Relaxed structures: GaAs0.5P0.5/GaAs on GaAs0.5P0.5(001)

Each layer is strained to the substrate's lattice, and an alloy is one quasirandom cell.

A superlattice of the two layers (As38Ga48P10), relaxed in r2SCAN:
96
Lattice="7.839 0 0 0 7.839 0 0 0 33.8404" pbc="T T T"
Ga 3.917 0.001 0.649
Ga 0.043 3.934 0.703
Ga 3.882 3.919 0.685
Ga 0.002 7.823 0.668
P 1.97 3.929 2.068
As 5.874 3.928 2.085
As 1.967 7.831 2.087
As 5.871 7.829 2.087
Ga 1.963 2.016 3.442
Ga 5.879 1.96 3.497
Ga 2.001 5.826 3.477
Ga 5.835 5.876 3.531
As 0.019 1.977 4.896
As 3.903 1.974 4.895
As 0.015 5.863 4.892
P 3.901 5.861 4.879
Ga 3.869 7.784 6.244
Ga 0.001 3.924 6.346
Ga 3.916 3.97 6.294
Ga 0.054 7.836 6.296
As 5.865 7.825 7.648
P 1.975 3.934 7.65
P 5.863 3.937 7.65
P 1.978 7.823 7.651
Ga 2.009 1.961 8.958
Ga 5.828 2.011 9.005
Ga 1.964 5.875 9.005
Ga 5.878 5.83 9.052
As 0.014 1.974 10.364
P 3.902 1.977 10.361
P 0.016 5.861 10.361
P 3.905 5.864 10.361
Ga 3.916 -0.001 11.665
Ga 3.868 3.923 11.718
Ga 0.001 7.785 11.715
Ga 0.054 3.97 11.768
P 1.978 3.939 13.135
As 5.864 3.937 13.119
As 1.976 7.824 13.12
As 5.861 7.82 13.119
Ga 1.962 2.003 14.48
Ga 5.878 1.961 14.517
Ga 2.018 5.841 14.538
Ga 5.818 5.876 14.576
As 0.01 1.967 15.929
As 3.91 1.967 15.93
As 0.008 5.873 15.926
P 3.909 5.872 15.953
Ga 3.918 3.957 17.334
Ga 0.011 7.836 17.349
Ga 3.907 7.802 17.32
Ga 0 3.924 17.362
As 1.966 3.926 18.78
As 5.871 3.927 18.777
As 1.967 7.832 18.779
As 5.871 7.832 18.758
Ga 1.969 1.96 20.201
Ga 5.869 1.956 20.194
Ga 1.96 5.879 20.215
Ga 5.878 5.884 20.208
As 3.921 1.959 21.64
As 7.837 1.959 21.622
As 3.921 5.881 21.642
As 7.837 5.881 21.639
Ga 3.92 0.001 23.07
Ga 7.838 0.004 23.064
Ga 3.921 3.919 23.069
Ga 7.837 3.916 23.062
As 1.958 0.001 24.497
As 5.88 0.001 24.497
As 1.958 3.919 24.497
As 5.88 3.919 24.497
Ga 1.959 1.959 25.929
Ga 5.879 1.96 25.928
Ga 1.959 5.88 25.928
Ga 5.88 5.88 25.927
As 3.921 1.958 27.359
As 7.838 1.958 27.359
As 3.921 5.881 27.361
As 7.838 5.881 27.359
Ga 3.924 0.002 28.796
Ga 7.835 0 28.793
Ga 0 3.919 28.786
Ga 3.919 3.917 28.789
As 1.958 0.003 30.219
As 5.881 0.002 30.239
As 1.958 3.916 30.217
As 5.881 3.916 30.217
Ga 1.961 5.879 31.64
Ga 1.95 1.96 31.654
Ga 5.888 1.97 31.667
Ga 5.879 5.867 31.655
As 0.007 1.968 33.106
As 3.913 1.97 33.078
As 0.008 5.869 33.077
As 3.913 5.87 33.078
